Relaxed surfaces of W5N6 (P63/mcm)

Miller indices refer to the conventional cell with roughly a = 4.9 Å, c = 11.3 Å. A slab's termination, or an adsorbate's site, needn't be the most stable one. Unless it was free, the lattice is the bulk crystal's, which may come from another functional.

A (11-20) slab with N12W3 beyond the crystal's formula (54 N and 38 W atoms), relaxed in r2SCAN:
92
Lattice="8.4459 0 0 0 11.2315 0 0 0 25.3065" pbc="T T F"
N 5.642 6.857 7.445
N 5.82 9.849 7.432
N 2.638 9.794 7.453
N 7.005 1.423 8.319
N 1.466 1.455 8.293
N 6.996 4.103 8.329
N 4.22 1.25 8.416
N 1.456 4.161 8.408
N 4.248 4.204 8.416
W 5.78 5.548 8.687
W 2.611 11.143 8.653
W 5.86 11.113 8.682
W 5.669 8.331 8.809
W 2.728 8.388 8.876
W 0.001 2.759 8.979
W 2.831 2.751 9.045
W 5.641 2.742 9.066
W 2.531 5.52 9.17
N 4.151 7.104 9.59
N 4.26 9.629 9.58
N 1.416 7.05 9.725
N 6.838 6.859 9.797
N 1.584 9.997 9.836
N 6.909 9.962 9.838
N 0.015 1.499 10.701
N 2.777 1.512 10.726
N 5.685 1.493 10.742
N 2.838 4.116 10.706
N 5.676 4.075 10.719
N 8.433 4.099 10.673
W 1.365 8.434 11.298
W 4.21 8.411 11.277
W 7.03 8.424 11.276
W 1.412 2.817 11.526
W 4.241 2.795 11.522
W 7.059 2.805 11.532
W 1.326 5.616 11.477
W 7.012 5.603 11.511
W 1.43 0.014 11.561
W 7.025 0.011 11.555
N 5.607 7.087 12.15
N 5.607 9.744 12.139
N 2.789 7.08 12.17
N 8.417 7.116 12.178
N 2.824 9.742 12.158
N 8.434 9.742 12.175
N 1.399 1.49 13.148
N 4.235 1.489 13.132
N 4.252 4.115 13.128
N 1.434 4.152 13.137
N 7.062 1.488 13.167
N 7.061 4.145 13.157
W 2.793 11.218 13.746
W 2.897 5.615 13.83
W 5.657 5.628 13.796
W 2.811 8.414 13.781
W 5.61 8.427 13.774
W 8.428 8.436 13.784
W 5.643 11.221 13.751
W 0.013 2.821 14.03
W 2.858 2.797 14.008
W 5.639 2.808 14.031
N 1.385 7.115 14.601
N 4.235 7.132 14.633
N 6.993 7.156 14.588
N 1.446 9.72 14.58
N 4.208 9.733 14.605
N 6.984 9.738 14.564
N 2.639 1.235 15.471
N 5.76 1.27 15.468
N 5.831 4.373 15.51
N 2.807 4.182 15.582
N 8.409 1.602 15.726
N 0.072 4.127 15.717
W 1.692 5.712 16.137
W 7.028 8.49 16.24
W 1.392 8.48 16.261
W 4.222 8.473 16.327
W 1.495 2.843 16.431
W 7 2.9 16.497
W 6.809 0.119 16.625
W 6.889 5.683 16.62
W 1.612 0.088 16.654
N 8.421 7.027 16.89
N 2.766 7.07 16.899
N 0.003 9.981 16.891
N 5.673 7.128 16.977
N 2.757 9.777 17.014
N 5.663 9.808 16.988
N 1.585 1.438 17.853
N 6.849 1.383 17.875
N 7.027 4.374 17.861

A (11-20) slab with N10W3 beyond the crystal's formula (64 N and 48 W atoms), relaxed in r2SCAN:
112
Lattice="8.4459 0 0 0 11.2315 0 0 0 27.7446" pbc="T T F"
N 2.614 7.081 7.494
N 5.832 7.081 7.494
N 1.458 4.185 8.268
N 6.988 4.185 8.268
N 1.453 1.456 8.374
N 4.223 1.458 8.377
N 6.993 1.456 8.374
N 4.223 4.397 8.395
W 2.594 5.72 8.681
W 5.852 5.72 8.681
W 2.742 8.474 8.924
W 5.704 8.474 8.924
W 0 2.861 8.953
W 2.825 2.879 9.019
W 5.621 2.879 9.019
W 2.577 0.12 9.098
W 5.869 0.12 9.098
N 4.223 9.753 9.529
N 4.223 7.2 9.645
N 1.465 9.816 9.757
N 6.981 9.816 9.757
N 1.532 6.834 9.88
N 6.913 6.834 9.88
N 0 1.516 10.631
N 2.837 1.509 10.669
N 5.609 1.509 10.669
N 0 4.134 10.679
N 2.756 4.134 10.701
N 5.69 4.134 10.701
W 1.392 8.41 11.325
W 4.223 8.412 11.33
W 7.054 8.41 11.325
W 1.376 11.23 11.439
W 7.069 11.23 11.439
W 1.404 2.799 11.482
W 4.223 2.846 11.482
W 7.042 2.799 11.482
W 1.365 5.608 11.568
W 7.081 5.608 11.568
N 0 7.113 12.218
N 2.81 7.091 12.214
N 5.636 7.091 12.214
N 0 9.745 12.178
N 2.816 9.774 12.185
N 5.63 9.774 12.185
N 1.41 1.446 13.099
N 7.036 1.446 13.099
N 4.223 1.487 13.082
N 1.398 4.099 13.13
N 4.223 4.135 13.124
N 7.048 4.099 13.13
W 2.814 8.437 13.809
W 5.632 8.437 13.809
W 0 8.471 13.813
W 2.853 0 13.872
W 5.592 0 13.872
W 0 2.76 13.931
W 2.814 2.794 13.936
W 5.632 2.794 13.936
W 2.776 5.616 13.872
W 5.67 5.616 13.872
N 1.398 7.132 14.614
N 4.223 7.096 14.621
N 7.048 7.132 14.614
N 1.41 9.785 14.646
N 7.036 9.785 14.646
N 4.223 9.744 14.663
N 0 4.118 15.527
N 2.81 4.141 15.531
N 5.636 4.141 15.531
N 0 1.486 15.566
N 2.816 1.457 15.559
N 5.63 1.457 15.559
W 1.365 5.623 16.177
W 7.081 5.623 16.177
W 1.376 0.001 16.306
W 7.069 0.001 16.306
W 1.404 8.432 16.263
W 4.223 8.386 16.263
W 7.042 8.432 16.263
W 1.392 2.821 16.419
W 4.223 2.82 16.414
W 7.054 2.821 16.419
N 2.756 7.098 17.043
N 5.69 7.098 17.043
N 0 7.098 17.066
N 0 9.715 17.114
N 2.837 9.722 17.075
N 5.609 9.722 17.075
N 1.532 4.397 17.864
N 6.913 4.397 17.864
N 1.465 1.415 17.988
N 6.981 1.415 17.988
N 4.223 4.031 18.099
N 4.223 1.478 18.216
W 2.577 11.111 18.646
W 5.869 11.111 18.646
W 2.825 8.352 18.726
W 5.621 8.352 18.726
W 2.742 2.757 18.821
W 5.704 2.757 18.821
W 0 8.37 18.792
W 2.594 5.512 19.064
W 5.852 5.512 19.064
N 4.223 6.834 19.35
N 1.453 9.775 19.37
N 4.223 9.773 19.367
N 6.993 9.775 19.37
N 1.458 7.047 19.477
N 6.988 7.047 19.477
N 2.614 4.15 20.25
N 5.832 4.15 20.25

A (11-20) slab with N8W2 beyond the crystal's formula (56 N and 42 W atoms), relaxed in r2SCAN:
98
Lattice="8.4459 0 0 0 11.2315 0 0 0 26.9306" pbc="T T F"
W 0 8.424 7.669
N 1.318 7.049 8.3
N 7.128 7.049 8.3
N 1.318 9.798 8.3
N 7.128 9.798 8.3
N 0 1.367 9.106
N 2.763 1.423 9.132
N 5.683 1.423 9.132
N 0 4.249 9.106
N 2.763 4.192 9.132
N 5.683 4.192 9.132
W 1.548 0.032 9.717
W 6.898 0.032 9.717
W 4.223 2.808 9.729
W 1.548 5.583 9.717
W 6.898 5.583 9.717
W 1.399 2.808 9.779
W 7.047 2.808 9.779
W 1.451 8.424 9.818
W 6.995 8.424 9.818
W 4.223 8.424 9.903
N 0 7.092 10.631
N 2.875 7.064 10.63
N 5.57 7.064 10.63
N 0 9.755 10.631
N 2.875 9.783 10.63
N 5.57 9.783 10.63
N 1.418 1.485 11.436
N 4.223 1.481 11.418
N 7.027 1.485 11.436
N 1.418 4.131 11.436
N 4.223 4.135 11.418
N 7.027 4.131 11.436
W 2.822 0.007 12.248
W 5.624 0.007 12.248
W 0 2.808 12.234
W 2.82 2.808 12.241
W 5.626 2.808 12.241
W 2.822 5.609 12.248
W 5.624 5.609 12.248
W 0 8.424 12.235
W 2.823 8.424 12.253
W 5.622 8.424 12.253
N 1.412 7.09 13.059
N 4.223 7.083 13.076
N 7.033 7.09 13.059
N 1.412 9.757 13.059
N 4.223 9.764 13.076
N 7.033 9.757 13.059
N 0 1.467 13.855
N 2.81 1.474 13.872
N 5.635 1.474 13.872
N 0 4.149 13.855
N 2.81 4.142 13.872
N 5.635 4.142 13.872
W 1.4 2.808 14.678
W 4.223 2.808 14.695
W 7.046 2.808 14.678
W 1.401 5.623 14.682
W 7.045 5.623 14.682
W 1.403 8.424 14.689
W 4.223 8.424 14.696
W 7.043 8.424 14.689
W 1.401 11.225 14.682
W 7.045 11.225 14.682
N 0 7.097 15.512
N 2.805 7.101 15.494
N 5.641 7.101 15.494
N 2.805 9.747 15.494
N 5.641 9.747 15.494
N 0 9.751 15.512
N 1.348 1.448 16.301
N 7.098 1.448 16.301
N 4.223 1.476 16.3
N 4.223 4.14 16.3
N 1.348 4.167 16.301
N 7.098 4.167 16.301
W 0 2.808 17.027
W 2.772 2.808 17.113
W 5.674 2.808 17.113
W 2.675 5.648 17.214
W 5.771 5.648 17.214
W 0 8.424 17.202
W 2.824 8.424 17.151
W 5.622 8.424 17.151
W 2.675 11.199 17.214
W 5.771 11.199 17.214
N 1.46 7.039 17.798
N 4.223 6.983 17.824
N 6.986 7.039 17.798
N 1.46 9.808 17.798
N 6.986 9.808 17.798
N 4.223 9.864 17.824
N 2.905 1.434 18.631
N 5.541 1.434 18.631
N 2.905 4.182 18.631
N 5.541 4.182 18.631
W 4.223 2.808 19.261

A (11-20) slab with N10W beyond the crystal's formula (64 N and 46 W atoms), relaxed in r2SCAN:
110
Lattice="8.4459 0 0 0 11.2315 0 0 0 27.7446" pbc="T T F"
N 2.745 6.949 7.432
N 2.745 9.898 7.432
N 1.382 1.451 8.345
N 1.382 4.164 8.345
N 4.13 1.369 8.422
N 6.872 1.431 8.394
N 4.13 4.247 8.422
N 6.872 4.185 8.394
W 2.635 5.649 8.663
W 2.635 11.198 8.663
W 2.942 8.424 8.804
W 5.543 2.808 9.028
W 8.398 2.808 8.975
W 2.745 2.808 9.077
W 5.82 0.033 9.302
W 5.82 5.582 9.302
N 4.307 7.052 9.511
N 4.307 9.795 9.511
N 1.614 6.904 9.816
N 1.614 9.943 9.816
N 7.044 6.901 9.892
N 7.044 9.947 9.892
N 2.732 1.514 10.736
N 5.575 1.472 10.724
N 8.414 1.511 10.692
N 2.732 4.101 10.736
N 5.575 4.144 10.724
N 8.414 4.104 10.692
W 7.088 8.424 11.234
W 1.485 8.424 11.266
W 4.31 8.424 11.254
W 1.428 0.004 11.522
W 1.362 2.808 11.529
W 4.164 2.808 11.513
W 7.004 2.808 11.534
W 1.428 5.612 11.522
W 7.112 5.619 11.527
W 7.112 11.228 11.527
N 0.07 7.119 12.16
N 2.87 7.089 12.153
N 5.679 7.097 12.169
N 0.07 9.728 12.16
N 5.679 9.75 12.169
N 2.87 9.758 12.153
N 4.2 1.487 13.135
N 4.2 4.129 13.135
N 1.383 1.473 13.155
N 7.018 1.496 13.169
N 1.383 4.143 13.155
N 7.018 4.12 13.169
W 2.814 5.619 13.846
W 0.033 8.424 13.755
W 2.853 8.424 13.762
W 5.662 8.424 13.762
W 2.814 11.229 13.846
W 5.632 0.003 13.898
W 5.632 5.613 13.898
W 2.783 2.808 13.983
W 5.593 2.808 13.983
W 8.413 2.808 13.99
N 1.428 7.112 14.576
N 4.246 7.103 14.61
N 7.063 7.088 14.589
N 1.428 9.735 14.576
N 4.246 9.745 14.61
N 7.063 9.759 14.589
N 2.767 1.482 15.576
N 5.576 1.473 15.591
N 8.376 1.503 15.584
N 2.767 4.134 15.576
N 5.576 4.143 15.591
N 8.376 4.112 15.584
W 1.334 0.004 16.217
W 1.334 5.612 16.217
W 7.018 5.619 16.223
W 1.441 8.424 16.211
W 4.282 8.424 16.231
W 7.084 8.424 16.216
W 7.018 11.228 16.223
W 1.358 2.808 16.511
W 4.135 2.808 16.491
W 6.961 2.808 16.479
N 2.871 7.088 17.021
N 5.714 7.13 17.008
N 5.714 9.717 17.008
N 2.871 9.759 17.021
N 0.031 7.127 17.053
N 0.031 9.72 17.053
N 1.402 1.285 17.852
N 6.832 1.289 17.929
N 1.402 4.331 17.852
N 6.832 4.327 17.929
N 4.139 1.437 18.233
N 4.139 4.179 18.233
W 2.626 5.649 18.442
W 2.626 11.198 18.442
W 2.903 8.424 18.716
W 5.701 8.424 18.668
W 0.048 8.424 18.77
W 5.504 2.808 18.94
W 5.811 0.034 19.082
W 5.811 5.582 19.082
N 4.316 6.984 19.322
N 4.316 9.863 19.322
N 1.574 7.047 19.351
N 7.064 7.067 19.399
N 1.574 9.801 19.351
N 7.064 9.78 19.399
N 5.701 1.333 20.313
N 5.701 4.283 20.313

A (11-20) slab with N8W3 beyond the crystal's formula (62 N and 48 W atoms), relaxed in r2SCAN:
110
Lattice="8.4459 0 0 0 11.2315 0 0 0 27.7446" pbc="T T F"
N 1.499 7.035 7.494
N 5.687 1.459 8.347
N 2.77 4.143 8.257
N 5.686 4.201 8.342
N 2.776 1.402 8.376
N 8.444 1.413 8.37
N 0.034 4.324 8.39
W 1.58 5.601 8.648
W 1.432 8.357 8.936
W 1.403 2.811 9.015
W 4.227 2.819 8.954
W 7.064 2.845 9.006
W 6.932 8.464 9.008
W 1.663 0.054 9.145
W 6.829 0.117 9.064
W 6.752 5.591 9.143
N 0.017 9.732 9.566
N 8.339 7.151 9.681
N 2.751 9.763 9.747
N 5.619 7.054 9.773
N 5.696 9.853 9.785
N 2.604 6.81 9.867
N 4.238 1.506 10.63
N 4.208 4.125 10.649
N 1.399 1.476 10.675
N 7.056 1.5 10.663
N 1.466 4.107 10.681
N 7.049 4.149 10.681
W 2.809 8.402 11.335
W 5.578 8.426 11.348
W 8.431 8.424 11.347
W 5.607 11.229 11.433
W 0.016 2.823 11.469
W 2.829 2.794 11.474
W 5.63 2.814 11.471
W 2.813 5.611 11.541
W 5.574 5.63 11.47
W 2.853 11.219 11.461
N 1.375 7.077 12.233
N 4.193 7.098 12.226
N 7.003 7.102 12.204
N 4.204 9.741 12.201
N 1.407 9.757 12.195
N 7.038 9.79 12.21
N 2.825 1.449 13.095
N 0.003 1.485 13.086
N 5.637 1.467 13.091
N 0.015 4.131 13.103
N 2.823 4.116 13.121
N 5.628 4.135 13.093
W 1.402 8.424 13.827
W 4.211 8.445 13.825
W 7.025 8.439 13.814
W 7.075 0.005 13.863
W 1.421 2.792 13.931
W 4.235 2.787 13.919
W 7.044 2.807 13.918
W 1.41 5.614 13.862
W 7.036 5.618 13.883
W 1.371 11.226 13.881
N 5.623 7.115 14.624
N 8.431 7.1 14.641
N 2.818 7.096 14.651
N 8.443 9.746 14.659
N 2.809 9.764 14.654
N 5.62 9.782 14.65
N 1.408 1.442 15.535
N 4.242 1.491 15.544
N 7.039 1.474 15.55
N 1.443 4.129 15.541
N 4.253 4.133 15.519
N 7.071 4.155 15.512
W 5.633 5.62 16.204
W 2.839 0.002 16.312
W 5.593 0.013 16.284
W 2.872 5.602 16.275
W 2.815 8.418 16.273
W 5.616 8.437 16.271
W 8.43 8.409 16.275
W 0.015 2.807 16.398
W 2.868 2.805 16.396
W 5.637 2.829 16.41
N 1.397 7.083 17.063
N 4.238 7.106 17.095
N 6.98 7.124 17.064
N 1.39 9.731 17.082
N 4.208 9.725 17.115
N 7.047 9.756 17.07
N 5.842 4.422 17.878
N 2.75 1.378 17.959
N 5.695 1.468 17.998
N 2.827 4.178 17.971
N 0.107 4.081 18.063
N 8.429 1.5 18.179
W 1.694 5.641 18.602
W 6.783 11.177 18.6
W 1.514 2.767 18.736
W 1.381 8.386 18.739
W 7.043 8.421 18.73
W 1.617 11.114 18.681
W 7.014 2.875 18.809
W 4.219 8.413 18.791
W 6.866 5.631 19.096
N 8.412 6.907 19.355
N 2.76 7.03 19.402
N 0.002 9.818 19.374
N 2.758 9.773 19.397
N 5.67 9.829 19.368
N 5.676 7.088 19.487
N 6.947 4.196 20.25

A (11-20) slab with N6W beyond the crystal's formula (60 N and 46 W atoms), relaxed in r2SCAN:
106
Lattice="8.4459 0 0 0 11.2315 0 0 0 26.9306" pbc="T T F"
W 0 8.424 7.515
W 2.799 8.424 7.467
W 5.647 8.424 7.467
N 4.223 7.19 7.962
N 4.223 9.657 7.962
N 1.4 7.094 8.239
N 7.045 7.094 8.239
N 1.4 9.753 8.239
N 7.045 9.753 8.239
N 0 1.393 9.124
N 0 4.223 9.124
N 2.762 1.415 9.16
N 5.683 1.415 9.16
N 2.762 4.201 9.16
N 5.683 4.201 9.16
W 4.223 2.808 9.738
W 1.566 0.063 9.817
W 6.88 0.063 9.817
W 1.387 2.808 9.779
W 7.059 2.808 9.779
W 1.566 5.552 9.817
W 6.88 5.552 9.817
W 1.403 8.424 9.837
W 4.223 8.424 9.765
W 7.043 8.424 9.837
N 0 7.084 10.631
N 2.856 7.078 10.609
N 5.59 7.078 10.609
N 0 9.764 10.631
N 2.856 9.77 10.609
N 5.59 9.77 10.609
N 1.407 1.478 11.441
N 4.223 1.488 11.426
N 7.039 1.478 11.441
N 1.407 4.138 11.441
N 4.223 4.128 11.426
N 7.039 4.138 11.441
W 2.833 0.004 12.238
W 5.613 0.004 12.238
W 0 2.808 12.24
W 2.82 2.808 12.247
W 5.625 2.808 12.247
W 2.833 5.612 12.238
W 5.613 5.612 12.238
W 0 8.424 12.246
W 2.826 8.424 12.244
W 5.62 8.424 12.244
N 1.413 7.086 13.062
N 4.223 7.087 13.061
N 7.033 7.086 13.062
N 1.413 9.761 13.062
N 4.223 9.76 13.061
N 7.033 9.761 13.062
N 0 1.472 13.87
N 2.81 1.47 13.869
N 5.636 1.47 13.869
N 0 4.144 13.87
N 2.81 4.146 13.869
N 5.636 4.146 13.869
W 1.397 2.808 14.686
W 4.223 2.808 14.684
W 7.049 2.808 14.686
W 1.39 5.62 14.693
W 7.056 5.62 14.693
W 1.403 8.424 14.683
W 4.223 8.424 14.691
W 7.043 8.424 14.683
W 1.39 11.227 14.693
W 7.056 11.227 14.693
N 0 7.104 15.505
N 2.816 7.094 15.49
N 5.63 7.094 15.49
N 0 9.743 15.505
N 2.816 9.753 15.49
N 5.63 9.753 15.49
N 1.367 1.462 16.322
N 4.223 1.468 16.299
N 7.079 1.462 16.322
N 4.223 4.148 16.299
N 1.367 4.154 16.322
N 7.079 4.154 16.322
W 2.82 2.808 17.094
W 5.626 2.808 17.094
W 2.657 5.679 17.113
W 5.789 5.679 17.113
W 2.657 11.168 17.113
W 5.789 11.168 17.113
W 0 2.808 17.165
W 0 8.424 17.193
W 2.836 8.424 17.152
W 5.61 8.424 17.152
N 1.46 7.03 17.77
N 4.223 7.009 17.807
N 6.985 7.03 17.77
N 1.46 9.817 17.77
N 4.223 9.839 17.807
N 6.985 9.817 17.77
N 2.823 1.478 18.691
N 5.623 1.478 18.691
N 2.823 4.138 18.691
N 5.623 4.138 18.691
N 0 1.574 18.968
N 0 4.041 18.968
W 4.223 2.808 19.415
W 1.424 2.808 19.463
W 7.022 2.808 19.463

A (11-20) slab with H added as an adsorbate (1 H, 36 N and 30 W atoms), relaxed in RPBE with the first 38 atoms held:
67
Lattice="8.5276 0 0 0 11.3242 0 0 0 21.3068" pbc="T T F"
N 0 1.394 6.323
N 2.802 1.429 6.339
N 5.725 1.429 6.339
N 2.802 4.233 6.339
N 5.725 4.233 6.339
N 0 4.268 6.323
W 4.264 2.831 6.931
W 1.439 8.493 6.903
W 4.264 8.493 6.893
W 7.089 8.493 6.903
W 1.592 0.105 7.042
W 6.935 0.105 7.042
W 1.402 2.831 6.99
W 7.126 2.831 6.99
W 1.592 5.557 7.042
W 6.935 5.557 7.042
N 0 7.138 7.598
N 0 9.848 7.598
N 2.886 7.12 7.654
N 5.642 7.12 7.654
N 2.886 9.866 7.654
N 5.642 9.866 7.654
N 4.264 1.511 8.635
N 4.264 4.151 8.635
N 1.415 1.493 8.667
N 7.113 1.493 8.667
N 1.415 4.169 8.667
N 7.113 4.169 8.667
W 0 8.493 9.299
W 2.851 8.493 9.323
W 5.676 8.493 9.323
W 2.885 0 9.403
W 5.642 0 9.403
W 2.885 5.662 9.403
W 5.642 5.662 9.403
W 0 2.831 9.508
W 2.851 2.831 9.483
W 5.676 2.831 9.483
N 1.418 7.158 10.137
N 7.107 7.162 10.144
N 1.416 9.828 10.143
N 7.115 9.832 10.144
N 4.266 7.171 10.172
N 4.264 9.813 10.171
N 0.016 4.19 11.143
N 2.882 4.207 11.134
N 5.623 4.21 11.121
N 2.887 1.463 11.162
N 5.653 1.469 11.187
N 8.514 1.487 11.248
W 6.927 11.217 11.743
W 6.947 5.745 11.779
W 1.602 5.767 11.77
W 1.406 8.493 11.816
W 7.132 8.487 11.819
W 1.6 11.22 11.752
W 4.248 2.841 11.913
W 1.441 2.852 11.911
W 7.093 2.871 11.926
W 4.27 8.485 11.873
N 0.007 7.044 12.484
N 2.81 7.09 12.469
N 5.728 7.087 12.452
N 0.003 9.915 12.48
N 2.8 9.899 12.465
N 5.732 9.895 12.461
H 7.057 4.337 13.142

A (11-20) slab with O added as an adsorbate (36 N, 1 O and 30 W atoms), relaxed in RPBE with the first 38 atoms held:
67
Lattice="8.5276 0 0 0 11.3242 0 0 0 21.3068" pbc="T T F"
N 0 1.394 6.323
N 2.802 1.429 6.339
N 5.725 1.429 6.339
N 2.802 4.233 6.339
N 5.725 4.233 6.339
N 0 4.268 6.323
W 4.264 2.831 6.931
W 1.439 8.493 6.903
W 4.264 8.493 6.893
W 7.089 8.493 6.903
W 1.592 0.105 7.042
W 6.935 0.105 7.042
W 1.402 2.831 6.99
W 7.126 2.831 6.99
W 1.592 5.557 7.042
W 6.935 5.557 7.042
N 0 7.138 7.598
N 0 9.848 7.598
N 2.886 7.12 7.654
N 5.642 7.12 7.654
N 2.886 9.866 7.654
N 5.642 9.866 7.654
N 4.264 1.511 8.635
N 4.264 4.151 8.635
N 1.415 1.493 8.667
N 7.113 1.493 8.667
N 1.415 4.169 8.667
N 7.113 4.169 8.667
W 0 8.493 9.299
W 2.851 8.493 9.323
W 5.676 8.493 9.323
W 2.885 0 9.403
W 5.642 0 9.403
W 2.885 5.662 9.403
W 5.642 5.662 9.403
W 0 2.831 9.508
W 2.851 2.831 9.483
W 5.676 2.831 9.483
N 1.41 7.158 10.145
N 7.116 7.151 10.143
N 1.413 9.83 10.136
N 7.081 9.808 10.145
N 4.261 7.175 10.169
N 4.267 9.815 10.176
N 2.891 1.446 11.124
N 0.033 1.478 11.149
N 5.614 1.462 11.095
N 2.891 4.212 11.155
N 5.665 4.179 11.187
N 8.493 4.167 11.264
W 6.937 5.75 11.73
W 1.59 5.766 11.751
W 1.402 8.5 11.82
W 7.119 8.484 11.812
W 1.615 11.239 11.76
W 1.454 2.813 11.898
W 4.236 2.821 11.894
W 4.256 8.487 11.875
W 7.085 2.778 11.953
W 6.965 11.226 11.982
N 0.002 7.089 12.49
N 2.797 7.093 12.455
N 5.733 7.086 12.452
N 2.801 9.888 12.48
N 5.715 9.873 12.492
N 8.519 9.968 12.485
O 7.027 1.278 13.316

A (11-20) slab with O added as an adsorbate (36 N, 1 O and 30 W atoms), relaxed in RPBE with the first 38 atoms held:
67
Lattice="8.5276 0 0 0 11.3242 0 0 0 21.3068" pbc="T T F"
N 0 1.394 6.323
N 2.802 1.429 6.339
N 5.725 1.429 6.339
N 2.802 4.233 6.339
N 5.725 4.233 6.339
N 0 4.268 6.323
W 4.264 2.831 6.931
W 1.439 8.493 6.903
W 4.264 8.493 6.893
W 7.089 8.493 6.903
W 1.592 0.105 7.042
W 6.935 0.105 7.042
W 1.402 2.831 6.99
W 7.126 2.831 6.99
W 1.592 5.557 7.042
W 6.935 5.557 7.042
N 0 7.138 7.598
N 0 9.848 7.598
N 2.886 7.12 7.654
N 5.642 7.12 7.654
N 2.886 9.866 7.654
N 5.642 9.866 7.654
N 4.264 1.511 8.635
N 4.264 4.151 8.635
N 1.415 1.493 8.667
N 7.113 1.493 8.667
N 1.415 4.169 8.667
N 7.113 4.169 8.667
W 0 8.493 9.299
W 2.851 8.493 9.323
W 5.676 8.493 9.323
W 2.885 0 9.403
W 5.642 0 9.403
W 2.885 5.662 9.403
W 5.642 5.662 9.403
W 0 2.831 9.508
W 2.851 2.831 9.483
W 5.676 2.831 9.483
N 1.409 7.15 10.141
N 7.118 7.15 10.141
N 1.409 9.835 10.141
N 7.118 9.835 10.141
N 4.264 7.174 10.172
N 4.264 9.812 10.173
N 8.526 1.475 11.119
N 8.526 4.188 11.117
N 2.875 1.475 11.204
N 5.647 1.475 11.205
N 2.874 4.188 11.204
N 5.648 4.188 11.205
W 1.556 5.771 11.747
W 6.968 5.771 11.748
W 1.558 11.216 11.748
W 6.965 11.216 11.749
W 1.401 8.493 11.819
W 7.122 8.493 11.819
W 1.378 2.831 11.896
W 7.144 2.831 11.894
W 4.262 8.492 11.88
W 4.261 2.83 12.068
N 2.788 7.091 12.461
N 5.735 7.091 12.462
N 8.525 7.069 12.486
N 2.788 9.895 12.462
N 5.735 9.896 12.463
N 8.525 9.921 12.485
O 4.239 2.824 13.814

A (11-20) slab with CO added as an adsorbate (1 C, 36 N, 1 O and 30 W atoms), relaxed in RPBE with the first 38 atoms held:
68
Lattice="8.5276 0 0 0 11.3242 0 0 0 21.3068" pbc="T T F"
N 0 1.394 6.323
N 2.802 1.429 6.339
N 5.725 1.429 6.339
N 2.802 4.233 6.339
N 5.725 4.233 6.339
N 0 4.268 6.323
W 4.264 2.831 6.931
W 1.439 8.493 6.903
W 4.264 8.493 6.893
W 7.089 8.493 6.903
W 1.592 0.105 7.042
W 6.935 0.105 7.042
W 1.402 2.831 6.99
W 7.126 2.831 6.99
W 1.592 5.557 7.042
W 6.935 5.557 7.042
N 0 7.138 7.598
N 0 9.848 7.598
N 2.886 7.12 7.654
N 5.642 7.12 7.654
N 2.886 9.866 7.654
N 5.642 9.866 7.654
N 4.264 1.511 8.635
N 4.264 4.151 8.635
N 1.415 1.493 8.667
N 7.113 1.493 8.667
N 1.415 4.169 8.667
N 7.113 4.169 8.667
W 0 8.493 9.299
W 2.851 8.493 9.323
W 5.676 8.493 9.323
W 2.885 0 9.403
W 5.642 0 9.403
W 2.885 5.662 9.403
W 5.642 5.662 9.403
W 0 2.831 9.508
W 2.851 2.831 9.483
W 5.676 2.831 9.483
N 7.064 9.819 10.099
N 1.419 9.857 10.133
N 1.42 7.158 10.164
N 4.256 7.17 10.194
N 7.114 7.152 10.151
N 4.263 9.809 10.177
N 2.874 1.491 11.145
N 5.654 1.481 11.11
N 2.886 4.227 11.131
N 5.668 4.233 11.125
N 0.007 1.544 11.183
W 1.629 11.259 11.732
W 1.431 5.777 11.772
W 7.102 5.78 11.778
W 1.408 8.537 11.84
W 7.106 8.542 11.799
W 4.271 2.866 11.881
W 7.149 2.931 11.877
W 1.379 2.957 11.893
W 4.27 8.493 11.892
W 6.958 11.317 12.068
N 2.821 9.949 12.448
N 0.011 4.411 12.546
N 5.818 7.133 12.492
N 0 7.208 12.543
N 2.691 7.171 12.544
N 5.688 9.86 12.485
N 8.526 10.023 12.473
C 6.781 0.936 13.821
O 6.691 1.278 14.943

A (11-20) slab with CO added as an adsorbate (1 C, 36 N, 1 O and 30 W atoms), relaxed in RPBE with the first 38 atoms held:
68
Lattice="8.5276 0 0 0 11.3242 0 0 0 21.3068" pbc="T T F"
N 0 1.394 6.323
N 2.802 1.429 6.339
N 5.725 1.429 6.339
N 2.802 4.233 6.339
N 5.725 4.233 6.339
N 0 4.268 6.323
W 4.264 2.831 6.931
W 1.439 8.493 6.903
W 4.264 8.493 6.893
W 7.089 8.493 6.903
W 1.592 0.105 7.042
W 6.935 0.105 7.042
W 1.402 2.831 6.99
W 7.126 2.831 6.99
W 1.592 5.557 7.042
W 6.935 5.557 7.042
N 0 7.138 7.598
N 0 9.848 7.598
N 2.886 7.12 7.654
N 5.642 7.12 7.654
N 2.886 9.866 7.654
N 5.642 9.866 7.654
N 4.264 1.511 8.635
N 4.264 4.151 8.635
N 1.415 1.493 8.667
N 7.113 1.493 8.667
N 1.415 4.169 8.667
N 7.113 4.169 8.667
W 0 8.493 9.299
W 2.851 8.493 9.323
W 5.676 8.493 9.323
W 2.885 0 9.403
W 5.642 0 9.403
W 2.885 5.662 9.403
W 5.642 5.662 9.403
W 0 2.831 9.508
W 2.851 2.831 9.483
W 5.676 2.831 9.483
N 1.419 7.161 10.137
N 7.121 7.152 10.147
N 1.419 9.825 10.137
N 7.121 9.834 10.147
N 4.266 7.174 10.173
N 4.266 9.812 10.173
N 2.885 1.467 11.142
N 2.885 4.195 11.142
N 0.014 1.476 11.2
N 5.65 1.471 11.152
N 0.014 4.187 11.2
N 5.65 4.191 11.152
W 6.948 5.767 11.723
W 6.948 11.219 11.723
W 1.585 5.766 11.771
W 1.41 8.493 11.816
W 7.13 8.493 11.83
W 1.585 11.221 11.771
W 1.453 2.831 11.913
W 4.244 2.831 11.915
W 4.276 8.493 11.879
W 7.096 2.831 11.978
N 0.008 7.056 12.484
N 2.804 7.089 12.463
N 5.74 7.092 12.462
N 0.008 9.93 12.484
N 2.804 9.898 12.463
N 5.74 9.895 12.462
C 7.286 2.831 13.984
O 7.38 2.831 15.154
